Relaxed structures: C2/c Y2MoO6(110) on I-42d CuGaS2(103)

1 cell of Y2MoO6(110) on 1 of CuGaS2(103), with [001] along [010]; the film is strained by +0.6% and −0.9% in the plane and +0.3% along its normal. The learned potential PET-MAD placed the film on the substrate, for up to three pairs of terminations. DFT then relaxed up to 6 Å on each side of the interface, with the rest of the substrate held and the rest of the film rigid, and the same atoms of each slab alone.

The interface (16 Cu, 16 Ga, 12 Mo, 72 O, 32 S and 24 Y atoms), relaxed in r2SCAN+rVV10:
172
Lattice="5.3055 0 0 -2.6528 9.5236 0 0 0 67.2" pbc="T T F"
S -1.63 8.848 7.356
Cu 2.532 0.661 7.983
S -1.418 5.256 7.974
Cu -0.427 7.234 8.377
S 4.034 1.616 9.143
Ga -0.41 3.707 9.06
Ga 2.722 9.225 9.332
S 1.332 7.414 9.764
Cu 2.847 5.596 9.969
S 1.325 3.845 10.5
Cu 2.58 1.969 10.901
S 1.306 0.111 11.249
Ga 0.02 7.828 11.586
S -1.345 6.007 11.949
Ga 0.003 4.203 12.354
S 3.979 2.358 12.696
Cu 0 0.533 13.062
S 1.329 8.23 13.426
Cu 2.653 6.403 13.79
S 1.326 4.579 14.156
Ga 2.653 2.75 14.519
S 1.324 0.923 14.883
Ga 0 8.62 15.248
S -1.326 6.791 15.61
Cu 0 4.967 15.976
S 3.982 3.14 16.34
Cu 0 1.313 16.705
S 1.326 9.012 17.07
Ga 2.653 7.183 17.433
S 1.324 5.357 17.798
Ga 2.653 3.53 18.162
S 1.326 1.701 18.525
Cu 0 9.4 18.89
S -1.324 7.573 19.255
Cu 0 5.747 19.619
S 3.979 3.922 19.985
Ga 0 2.093 20.348
S 3.977 0.267 20.712
Ga 2.653 7.963 21.076
S 1.326 6.135 21.439
Cu 2.653 4.31 21.805
S 1.329 2.483 22.169
Cu 2.653 0.657 22.533
S -1.326 8.356 22.899
Ga 0 6.527 23.262
S 3.977 4.7 23.626
Ga 0 2.873 23.99
S 3.979 1.045 24.353
Cu 2.665 8.742 24.737
S 1.315 6.933 25.101
Cu 2.646 5.109 25.443
S 1.322 3.271 25.809
Ga 2.636 1.425 26.141
S -1.347 9.139 26.584
Ga 0.041 7.342 26.979
S -1.309 5.497 27.247
Cu -0.004 3.656 27.643
S 3.953 1.82 27.983
Cu 2.645 9.471 28.439
S 1.267 7.7 28.857
Ga 2.604 5.891 28.991
Ga 2.216 2.142 29.367
S 1.274 4.124 29.477
S 1.055 0.619 30.352
O -1.675 6.146 30.567
O 0.607 5.271 32.031
Mo -0.776 6.33 32.091
O -0.228 7.98 32.325
O 2.421 8.287 32.833
Y 1.569 0.453 33.038
O 2.545 2.32 33.478
O 3.538 5.716 33.462
Y 1.729 4.291 33.811
Mo 1.68 8.131 34.394
O 0.815 6.542 34.451
O 0.191 0.533 34.724
O 0.324 9.319 34.724
O 0.157 3.848 35.21
Y 3.997 2.143 35.3
O 2.927 7.649 35.626
O 2.839 4.149 35.707
Y -0.984 5.738 35.829
Y 1.225 0 36.717
O 0.045 7.652 36.894
O 2.671 1.579 36.954
O 0.014 1.811 37.248
Y 1.412 3.52 37.263
O 0.078 5.291 37.751
O 2.662 6.022 37.838
Mo 1.26 7.122 38.124
O 2.097 8.707 38.193
Y 3.902 1.474 38.833
O 2.83 3.452 39.042
O -0.543 9.352 39.113
Y -1.196 5.19 39.553
O 0.257 3.297 39.742
O 0.619 6.868 39.779
O 3.273 7.279 40.334
O 0.069 0.719 40.555
Mo -1.362 8.902 40.65
Mo 1.648 3.2 40.894
O 2.877 1.865 40.984
O 2.321 4.82 41.214
O -0.33 5.233 41.765
O 0.03 8.805 41.801
Y 1.483 6.911 41.992
O 0.831 2.746 42.43
O 2.763 8.652 42.498
Y 4.343 1.105 42.71
O 3.497 3.396 43.352
Mo -0.973 4.982 43.419
O 2.933 6.087 43.705
O 0.213 6.811 43.793
O 2.894 0.751 44.274
Y -1.151 8.557 44.299
O 0.242 1.001 44.613
O 0.246 4.456 44.663
Y 1.706 2.586 44.805
Y 1.311 6.362 45.725
O 2.769 4.493 45.869
O 2.773 7.949 45.917
Y 4.167 0.391 46.231
O 0.12 8.2 46.255
O 2.807 2.139 46.739
O 0.085 2.87 46.826
Mo 3.989 3.97 47.112
O -0.479 5.555 47.18
Y -1.327 7.845 47.82
O 0.253 0.3 48.029
O 2.186 6.2 48.101
Y 1.534 2.038 48.54
O 2.986 0.145 48.73
O 3.348 3.716 48.767
O 0.697 4.127 49.321
O 0.146 7.09 49.542
Mo 1.367 5.75 49.638
Mo 4.377 0.048 49.882
O 2.954 8.237 49.972
O -0.256 1.668 50.201
O 2.399 2.08 50.753
O 2.759 5.653 50.789
Y 4.212 3.758 50.979
O 0.907 9.117 51.418
O 0.186 5.5 51.486
Y -0.886 7.476 51.698
O 0.92 0.244 52.339
Mo 1.756 1.83 52.407
O 0.357 2.935 52.692
O 2.942 3.659 52.78
Y 1.586 5.411 53.276
O 2.988 7.119 53.266
O 2.962 1.305 53.65
O 0.331 7.37 53.58
Y 1.783 8.949 53.77
Y 3.985 3.226 54.738
O 0.148 4.814 54.836
O 0.104 1.294 54.919
Y -1.014 6.783 55.218
O 2.812 5.092 55.344
O 2.767 8.381 55.765
O 0.001 9.156 55.769
Mo 1.322 0.826 56.168
O 2.184 2.405 56.158
Y 1.241 4.644 56.79
O -0.54 3.198 57.019
O 0.414 6.655 57.126
Y 1.39 8.539 57.384
O 0.561 0.55 57.706
O 3.217 0.894 58.269
Mo 3.743 2.625 58.434
O 2.409 3.791 58.562
O -0.621 2.777 59.822

The strained slab of C2/c Y2MoO6(110) alone (12 Mo, 72 O and 24 Y atoms), relaxed in r2SCAN+rVV10:
108
Lattice="5.3055 0 0 -2.6528 9.5236 0 0 0 43.2" pbc="T T F"
O -1.633 6.158 7.047
O 0.629 5.16 8.323
Mo -0.708 6.324 8.447
O -0.191 8.06 8.596
O 2.454 8.396 9.162
Y 1.633 0.407 9.477
O 2.575 2.303 9.779
O 3.565 5.753 9.854
Y 1.78 4.314 10.098
O 0.833 6.56 10.722
Mo 1.705 8.137 10.71
O 0.238 0.556 11.093
O 0.361 9.329 11.102
O 0.204 3.862 11.533
Y 4.03 2.168 11.651
O 2.933 7.661 11.95
O 2.875 4.139 12.04
Y -0.962 5.734 12.132
Y 1.237 0.005 13.089
O 0.058 7.649 13.219
O 2.684 1.584 13.291
O 0.027 1.826 13.592
Y 1.431 3.536 13.587
O 0.084 5.294 14.087
O 2.668 6.025 14.175
Mo 1.266 7.125 14.461
O 2.103 8.71 14.529
Y 3.908 1.477 15.169
O 2.836 3.455 15.378
O -0.537 9.356 15.449
Y -1.19 5.193 15.889
O 0.262 3.3 16.078
O 0.624 6.871 16.115
O -2.026 7.282 16.67
O 0.075 0.722 16.891
Mo -1.356 8.905 16.986
Mo 1.653 3.203 17.23
O 2.883 1.868 17.321
O 2.326 4.824 17.55
O -0.324 5.236 18.102
O 0.036 8.808 18.138
Y 1.489 6.914 18.328
O 0.837 2.749 18.767
O 2.769 8.655 18.834
Y 4.349 1.108 19.046
O 3.502 3.399 19.688
Mo -0.968 4.986 19.755
O 2.939 6.09 20.041
O 0.218 6.814 20.129
O 2.9 0.754 20.61
Y -1.145 8.56 20.635
O 0.248 1.004 20.949
O 0.252 4.46 20.999
Y 1.712 2.589 21.141
Y 1.317 6.366 22.061
O 2.774 4.496 22.205
O 2.779 7.952 22.253
Y 4.173 0.394 22.568
O 0.126 8.203 22.591
O 2.813 2.142 23.075
O 0.091 2.873 23.162
Mo 3.995 3.973 23.448
O -0.474 5.558 23.516
Y -1.321 7.848 24.156
O 0.259 0.303 24.366
O 2.192 6.204 24.437
Y 1.54 2.041 24.876
O 2.991 0.148 25.066
O 3.353 3.719 25.103
O 0.703 4.13 25.657
O 0.151 7.093 25.878
Mo 1.373 5.753 25.974
Mo 4.383 0.051 26.218
O 2.96 8.24 26.308
O -0.25 1.671 26.538
O 2.405 2.084 27.089
O 2.765 5.656 27.125
Y 4.218 3.762 27.315
O 0.192 5.503 27.822
O 0.913 9.12 27.754
Y -0.881 7.479 28.034
O 0.926 0.247 28.675
Mo 1.762 1.833 28.743
O 0.363 2.938 29.029
O 2.948 3.662 29.116
Y 1.591 5.414 29.612
O 2.994 7.122 29.602
O 0.337 7.373 29.916
O 2.968 1.308 29.986
Y 1.788 8.952 30.106
Y 3.991 3.229 31.074
O 0.154 4.817 31.172
O 0.11 1.297 31.255
Y -1.008 6.786 31.554
O 2.818 5.095 31.68
O 2.772 8.384 32.101
O 0.007 9.159 32.105
Mo 1.328 0.829 32.504
O 2.19 2.408 32.494
Y 1.247 4.647 33.127
O -0.534 3.201 33.355
O 0.42 6.659 33.462
Y 1.396 8.542 33.72
O 0.567 0.553 34.042
O 3.223 0.897 34.605
Mo 3.749 2.628 34.77
O 2.415 3.795 34.898
O -0.615 2.78 36.158

The interface (16 Cu, 16 Ga, 12 Mo, 72 O, 32 S and 24 Y atoms), relaxed in r2SCAN+rVV10:
172
Lattice="5.3055 0 0 -2.6528 9.5236 0 0 0 67.2" pbc="T T F"
S 3.842 0.803 7.325
S 1.322 6.67 8.144
Ga 2.185 8.774 8.339
S 1.344 3.039 9.05
Ga 2.302 5.022 9.246
Cu 2.83 1.152 9.291
S -1.349 8.917 9.776
Cu 0.097 7.101 10.05
S -1.229 5.278 10.57
Ga 0.002 3.321 10.85
S 3.947 1.549 11.257
Ga 2.679 9.28 11.628
S 1.323 7.458 11.97
Cu 2.633 5.607 12.323
S 1.314 3.783 12.707
Cu 2.653 1.97 13.082
S 1.326 0.145 13.447
Ga 0 7.84 13.81
S -1.329 6.013 14.174
Ga 0 4.187 14.539
S 3.979 2.358 14.902
Cu 0 0.533 15.267
S 1.329 8.23 15.632
Cu 2.653 6.403 15.996
S 1.326 4.579 16.361
Ga 2.653 2.75 16.724
S 1.324 0.923 17.089
Ga 0 8.62 17.453
S -1.326 6.791 17.816
Cu 0 4.967 18.181
S 3.982 3.14 18.546
Cu 0 1.313 18.91
S 1.326 9.012 19.276
Ga 2.653 7.183 19.639
S 1.324 5.357 20.003
Ga 2.653 3.53 20.367
S 1.326 1.701 20.73
Cu 0 9.4 21.096
S -1.324 7.573 21.46
Cu 0 5.747 21.824
S 3.979 3.922 22.19
Ga 0 2.093 22.553
S 3.977 0.267 22.917
Ga 2.653 7.963 23.281
S 1.326 6.135 23.644
Cu 2.653 4.31 24.01
S 1.329 2.483 24.374
Cu 2.653 0.657 24.738
S -1.329 8.356 25.114
Ga 0.018 6.534 25.485
S 3.984 4.708 25.803
Ga -0.006 2.879 26.188
S 3.975 1.048 26.569
Cu 2.655 8.759 26.945
S 1.343 6.923 27.313
Cu 2.732 5.104 27.666
S 1.358 3.289 27.977
Ga 2.66 1.448 28.407
S -1.304 9.121 28.771
Ga -0.119 7.137 29.062
Cu -0.328 3.645 29.335
S -1.456 5.497 29.579
Cu 0.006 0.466 30.224
S 3.778 2.023 30.312
O 0.934 7.487 30.636
O 3.129 6.546 32.1
Mo 1.783 7.637 32.179
O 2.382 9.334 32.244
O 2.356 0.046 32.863
Y 4.089 1.756 33.07
O -0.237 3.603 33.532
O 0.745 7.028 33.524
Y -1.035 5.574 33.845
O -2.007 7.866 34.428
Mo -1.086 9.428 34.411
O 0.201 1.084 34.726
O 2.718 1.816 34.757
O 2.688 5.146 35.241
Y 1.222 3.436 35.342
O 0.063 5.436 35.749
O 0.117 8.931 35.669
Y 1.542 7.026 35.869
Y 3.749 1.284 36.766
O 2.57 8.941 36.919
O -0.109 2.861 36.984
O 2.54 3.1 37.278
Y 3.938 4.809 37.305
O 2.603 6.579 37.784
O -0.119 7.31 37.871
O 1.969 0.472 38.225
Mo -1.52 8.41 38.157
Y 1.122 2.762 38.866
O 4.635 1.117 39.146
O 0.049 4.74 39.075
Y 1.33 6.478 39.586
O 2.781 4.585 39.775
O -2.162 8.156 39.812
O 0.493 8.567 40.367
O 2.594 2.007 40.588
Mo 3.816 0.666 40.683
Mo -1.133 4.488 40.927
O 0.097 3.153 41.017
O -0.46 6.109 41.247
O -0.098 0.57 41.834
O 2.195 6.521 41.798
Y -1.298 8.199 42.025
O 2.635 0.416 42.531
O 3.356 4.034 42.464
Y 1.562 2.393 42.743
O 0.716 4.684 43.385
Mo 1.552 6.27 43.452
O 0.152 7.375 43.738
O 2.738 8.099 43.825
Y 4.027 0.322 44.332
O 0.113 2.039 44.307
O 2.767 2.289 44.646
O 2.771 5.745 44.696
Y -1.074 3.874 44.838
Y -1.47 7.651 45.758
O -0.012 5.781 45.901
O -0.008 9.237 45.95
Y 1.386 1.679 46.264
O 2.645 9.488 46.288
O 0.027 3.427 46.771
O 2.61 4.158 46.859
Mo 1.209 5.258 47.145
O 2.046 6.843 47.213
Y 1.198 9.133 47.853
O 2.778 1.588 48.062
O -0.595 7.489 48.134
Y 4.059 3.326 48.573
O 0.205 1.433 48.763
O 0.567 5.004 48.8
O 3.222 5.415 49.354
O 2.671 8.378 49.575
Mo -1.413 7.038 49.671
Mo 1.596 1.336 49.915
O 2.826 0.001 50.005
O 2.269 2.956 50.234
O -0.382 3.369 50.786
O -0.021 6.941 50.822
Y 1.431 5.047 51.012
O 0.779 0.882 51.451
O 2.711 6.788 51.519
Y 1.639 8.764 51.731
O 3.445 1.532 52.372
Mo 4.281 3.118 52.44
O 2.882 4.223 52.725
O 0.161 4.947 52.813
Y -1.195 6.699 53.309
O 0.208 8.407 53.298
O 2.856 8.658 53.613
O 0.182 2.594 53.682
Y 1.655 0.713 53.803
Y 1.205 4.514 54.771
O 2.673 6.102 54.868
O 2.629 2.582 54.952
Y 1.511 8.071 55.251
O 0.031 6.38 55.377
O 2.639 0.145 55.798
O -0.127 0.92 55.802
Mo 3.847 2.114 56.201
O -0.597 3.693 56.191
Y -1.54 5.932 56.823
O 1.985 4.487 57.051
O 2.939 7.944 57.159
Y 1.262 0.303 57.417
O 3.086 1.838 57.739
O 0.436 2.182 58.302
Mo 0.962 3.913 58.467
O -0.371 5.08 58.595
O 1.904 4.065 59.855

The interface (16 Cu, 16 Ga, 12 Mo, 72 O, 32 S and 24 Y atoms), relaxed in r2SCAN+rVV10:
172
Lattice="5.3055 0 0 -2.6528 9.5236 0 0 0 67.2" pbc="T T F"
S 3.842 0.803 7.334
S 1.322 6.67 8.153
Ga 2.185 8.774 8.348
S 1.344 3.039 9.059
Cu 2.83 1.152 9.3
Ga 2.302 5.022 9.255
S -1.349 8.917 9.785
Cu 0.097 7.101 10.059
S -1.229 5.278 10.579
Ga 0.002 3.321 10.859
S 3.947 1.549 11.266
Ga 2.679 9.28 11.637
S 1.323 7.458 11.979
Cu 2.633 5.607 12.332
S 1.314 3.783 12.716
Cu 2.653 1.97 13.091
S 1.326 0.145 13.456
Ga 0 7.84 13.819
S -1.329 6.013 14.183
Ga 0 4.187 14.548
S 3.979 2.358 14.91
Cu 0 0.533 15.276
S 1.329 8.23 15.64
Cu 2.653 6.403 16.005
S 1.326 4.579 16.37
Ga 2.653 2.75 16.733
S 1.324 0.923 17.098
Ga 0 8.62 17.462
S -1.326 6.791 17.825
Cu 0 4.967 18.19
S 3.982 3.14 18.555
Cu 0 1.313 18.919
S 1.326 9.012 19.285
Ga 2.653 7.183 19.648
S 1.324 5.357 20.012
Ga 2.653 3.53 20.376
S 1.326 1.701 20.739
Cu 0 9.4 21.105
S -1.324 7.573 21.469
Cu 0 5.747 21.833
S 3.979 3.922 22.199
Ga 0 2.093 22.562
S 3.977 0.267 22.926
Ga 2.653 7.963 23.29
S 1.326 6.135 23.653
Cu 2.653 4.31 24.019
S 1.329 2.483 24.383
Cu 2.653 0.657 24.747
S -1.34 8.364 25.12
Ga -0.017 6.524 25.446
S 3.975 4.697 25.852
Ga 0.006 2.853 26.214
S 3.931 1.08 26.612
Cu 2.636 8.802 26.943
S 1.325 6.927 27.235
Cu 2.668 5.103 27.686
S 1.333 3.285 28.026
Ga 2.724 1.498 28.563
S -1.349 9.208 28.776
Ga -0.155 7.292 28.923
Cu -0.37 3.61 29.438
S -1.46 5.585 29.604
O 1.114 7.374 30.265
S 3.933 1.865 30.448
Cu 5.225 0.08 30.597
O 1.473 4.683 31.001
Mo 2.084 6.34 31.411
O 2.987 8.077 31.724
O 1.026 2.215 32.379
Y -0.342 4.235 32.412
O 0.749 6.327 32.738
O 3.38 5.807 32.861
Y -0.77 7.877 33.289
O 2.732 0.506 33.778
Mo 1.875 2.134 33.882
O 3.34 3.218 33.978
O 0.758 4.008 34.288
Y 1.954 5.847 34.804
O 0.591 7.556 34.993
O -2.07 7.809 35.039
O 0.639 1.615 35.146
Y 1.729 9.382 35.43
Y -0.483 3.585 36.153
O 3.31 1.766 36.374
O 3.346 5.18 36.393
O 0.678 5.42 36.751
Y -0.716 7.139 36.764
O 0.687 0.126 37.347
O 0.618 8.919 37.26
Mo 2.089 1.225 37.633
O 1.252 2.811 37.701
Y 2.099 5.101 38.341
O 3.892 3.456 38.622
O 3.172 7.079 38.551
Y 1.892 8.818 39.061
O 2.73 0.972 39.288
O 0.439 6.925 39.251
O 0.075 1.382 39.842
O 0.627 4.346 40.063
Mo -0.595 3.006 40.159
Mo -0.952 6.827 40.403
O 3.124 5.493 40.493
O -1.625 8.448 40.722
O 3.319 2.909 41.31
O 1.026 8.86 41.274
Y 1.866 1.014 41.5
O -0.135 6.373 41.939
O 0.586 2.756 42.007
Y 1.659 4.732 42.219
O 2.505 7.023 42.86
Mo 1.669 8.61 42.928
O 0.416 0.191 43.214
O 3.136 0.915 43.301
Y 4.5 2.661 43.807
O 3.108 4.378 43.783
O 0.454 4.628 44.122
O 0.45 8.084 44.172
Y -1.01 6.213 44.313
Y 2.038 0.466 45.234
O 0.576 2.052 45.426
O -2.073 8.121 45.377
Y 1.835 4.018 45.74
O 3.228 2.304 45.764
O 3.195 5.766 46.247
O 0.611 6.497 46.335
Mo 2.012 7.597 46.621
O 1.175 9.182 46.689
Y 4.675 1.949 47.329
O 0.443 3.927 47.538
O 1.163 0.304 47.609
Y -0.838 5.665 48.049
O 3.016 3.773 48.238
O 2.654 7.343 48.275
O -0.001 7.754 48.83
O 3.203 1.194 49.051
Mo -0.671 9.377 49.147
Mo 1.625 3.675 49.391
O 0.395 2.341 49.481
O 0.952 5.296 49.71
O 3.603 5.708 50.262
O -2.063 9.28 50.298
Y 1.79 7.386 50.488
O 2.442 3.221 50.927
O 0.51 9.127 50.995
Y 4.235 1.58 51.206
O -0.224 3.871 51.848
Mo -1.06 5.458 51.916
O 0.339 6.562 52.201
O 3.06 7.286 52.289
O 0.368 1.248 52.769
Y -0.9 9.06 52.801
O 3.002 1.496 53.127
O 3.047 4.915 53.181
Y 1.519 3.081 53.35
Y 1.96 6.825 54.131
O 0.446 5.099 54.46
O 0.41 8.301 54.489
O -2.263 8.685 54.653
Y 4.342 0.877 54.762
O 0.284 2.701 55.192
O 3.046 3.504 55.572
Mo -0.765 4.537 55.718
O -1.636 6.153 55.846
O 2.717 0.828 56.245
Y -0.886 8.418 56.276
Y 1.574 2.415 57.021
O 0.102 0.607 57.165
O 0.04 4.335 57.251
O 0.472 8.377 58.104
Mo 4.003 0.384 58.411
O 2.988 1.839 58.697
O 4.866 0.154 59.84

The strained slab of C2/c Y2MoO6(110) alone (12 Mo, 72 O and 24 Y atoms), relaxed in r2SCAN+rVV10:
108
Lattice="5.3055 0 0 -2.6528 9.5236 0 0 0 43.2" pbc="T T F"
O 1.497 6.543 6.548
O 3.34 4.848 7.735
Mo 2.326 6.304 7.996
O -2.11 7.833 8.329
O 0.986 2.367 9.159
O 0.916 6.074 9.227
Y -0.547 4.275 9.383
Y -0.744 7.796 10.132
O 3.64 5.854 10.2
O 2.641 0.545 10.58
Mo 1.781 2.169 10.697
O 3.289 3.185 10.837
O 0.751 3.999 11.217
Y 1.991 5.82 11.645
O 0.634 7.532 11.752
O 0.555 1.613 11.947
O -2.045 7.924 11.918
Y 1.707 9.399 12.263
Y -0.496 3.617 13.043
O 3.288 1.777 13.231
O 3.325 5.194 13.29
O 0.654 5.449 13.633
Y -0.732 7.161 13.595
O 0.609 8.933 14.114
O 0.678 0.141 14.201
Mo 2.079 1.24 14.487
O 1.242 2.826 14.555
Y 2.09 5.116 15.195
O 3.162 7.094 15.405
O 3.883 3.471 15.476
Y 1.882 8.832 15.916
O 2.721 0.987 16.142
O 0.43 6.939 16.105
O 0.066 1.397 16.697
O 0.617 4.361 16.918
Mo -0.604 3.02 17.013
O 3.115 5.507 17.348
Mo -0.961 6.842 17.257
O -1.634 8.463 17.577
O 1.017 8.875 18.128
O 3.309 2.924 18.164
Y 1.857 1.029 18.355
O -0.144 6.388 18.793
O 0.577 2.77 18.861
Y 1.649 4.747 19.073
O 2.495 7.038 19.715
Mo 1.66 8.624 19.782
O 0.406 0.206 20.068
O 3.127 0.929 20.155
O 3.098 4.393 20.637
Y 4.49 2.676 20.662
O 0.445 4.643 20.976
O 0.441 8.098 21.026
Y -1.02 6.228 21.168
Y 2.029 0.481 22.088
O -2.082 8.135 22.232
O 0.567 2.067 22.28
O 3.219 2.318 22.618
Y 1.826 4.033 22.594
O 3.185 5.781 23.101
O 0.601 6.512 23.189
Mo 2.003 7.612 23.475
O 1.166 9.197 23.543
Y 4.666 1.964 24.183
O 0.433 3.942 24.392
O 1.153 0.319 24.464
Y -0.847 5.68 24.903
O 3.007 3.787 25.093
O 2.645 7.358 25.13
O -0.01 7.769 25.684
O 3.194 1.208 25.905
Mo -0.681 9.392 26.001
Mo 1.615 3.69 26.245
O 0.386 2.355 26.335
O 0.943 5.311 26.564
O 3.593 5.723 27.116
O -2.072 9.295 27.152
Y 1.78 7.401 27.342
O 2.432 3.236 27.781
O 0.5 9.142 27.849
Y 4.226 1.595 28.061
O -0.234 3.886 28.702
Mo -1.069 5.472 28.77
O 0.33 6.577 29.055
O 3.05 7.301 29.143
O 0.359 1.262 29.623
Y -0.91 9.074 29.655
O 2.992 1.511 29.982
O 3.037 4.93 30.035
Y 1.509 3.095 30.204
Y 1.95 6.84 30.985
O 0.437 5.114 31.314
O 0.401 8.316 31.343
O -2.272 8.7 31.507
Y 4.333 0.891 31.617
O 0.274 2.715 32.046
O 3.037 3.518 32.426
Mo -0.774 4.551 32.572
O -1.645 6.168 32.7
O 2.707 0.842 33.099
Y -0.896 8.432 33.13
Y 1.565 2.43 33.875
O 0.092 0.622 34.019
O 0.03 4.35 34.105
O 0.463 8.392 34.958
Mo 3.994 0.398 35.265
O 2.978 1.854 35.551
O 4.857 0.169 36.694
